Relaxed crystal structures

Zr(TeO3)2 (P21/c), relaxed in PBE:
{"group": "P2_1/n", "cell": {"a": 5.757, "b": 6.757, "c": 8.978, "beta": 89.45}, "sites": [["Zr", "2a", 0, 0, 0], ["Te", "4e", 0.4939, 0.0144, 0.262], ["O", "4e", 0.7757, 0.0975, 0.1726], ["O", "4e", 0.2854, 0.1125, 0.1178], ["O", "4e", 0.4616, 0.2237, 0.4]]}
